Relaxed crystal structures

SmPt3B (P4mm), relaxed in r2SCAN:
{"group": "P4mm", "cell": {"a": 3.995, "c": 5.06}, "sites": [["Sm", "1a", 0, 0, 0], ["Pt", "1b", 0.5, 0.5, 0.118], ["Pt", "2c", 0.5, 0, 0.5183], ["B", "1b", 0.5, 0.5, 0.7075]]}

LaPt2B (P6222), no spin, relaxed in r2SCAN:
{"group": "P6_222", "cell": {"a": 5.546, "c": 7.995}, "sites": [["La", "3c", 0.5, 0, 0], ["Pt", "6i", 0.1547, 0.3094, 0], ["B", "3d", 0.5, 0, 0.5]]}

Li2Pt2B (Pbam), no spin, relaxed in r2SCAN:
{"group": "Pbam", "cell": {"a": 5.672, "b": 5.493, "c": 4.34}, "sites": [["Li", "4h", 0.3758, 0.7996, 0.5], ["Pt", "4g", 0.1686, 0.6624, 0], ["B", "2a", 0, 0, 0]]}

Li2Pt2B (Pbam), relaxed in r2SCAN:
{"group": "Pbam", "cell": {"a": 5.682, "b": 5.482, "c": 4.341}, "sites": [["Li", "4h", 0.3801, 0.7948, 0.5], ["Pt", "4g", 0.1689, 0.6621, 0], ["B", "2a", 0, 0, 0]]}

Li3Pt3BeB (P-6), relaxed in r2SCAN:
{"group": "P-6", "cell": {"a": 6.394, "c": 2.717}, "sites": [["Li", "3j", 0.235, -0.0094, 0], ["Pt", "3k", 0.5984, 0.0274, 0.5], ["Be", "1c", "1/3", "2/3", 0], ["B", "1e", "2/3", "1/3", 0]]}

Li2Pt3B (P4332), relaxed in r2SCAN:
{"group": "P4_332", "cell": {"a": 6.789}, "sites": [["Li", "8c", 0.3039, 0.3039, 0.3039], ["Pt", "12d", 0.125, 0.312, 0.938], ["B", "4b", 0.625, 0.625, 0.625]]}

Na2Pt2B (Pbam), relaxed in r2SCAN:
{"group": "Pbam", "cell": {"a": 5.793, "b": 5.497, "c": 4.999}, "sites": [["Na", "4h", 0.3924, 0.7699, 0.5], ["Pt", "4g", 0.171, 0.6611, 0], ["B", "2a", 0, 0, 0]]}
